Relaxed crystal structures

InAsTe3 (Pnma), relaxed in r2SCAN+rVV10:
{"group": "Pnma", "cell": {"a": 10.645, "b": 4.189, "c": 14.126}, "sites": [["In", "4c", 0.1494, 0.25, 0.0368], ["As", "4c", 0.4563, 0.75, 0.1247], ["Te", "4c", 1.005, 0.75, 0.1292], ["Te", "4c", 0.3456, 0.75, 0.9565], ["Te", "4c", 0.3141, 0.25, 0.1995]]}

Be3As2 (Ia-3), relaxed in r2SCAN+rVV10:
{"group": "Ia-3", "cell": {"a": 10.574}, "sites": [["Be", "48e", 0.3794, 0.13, 0.3736], ["As", "8b", 0.25, 0.25, 0.25], ["As", "24d", 0.9954, 0, 0.25]]}
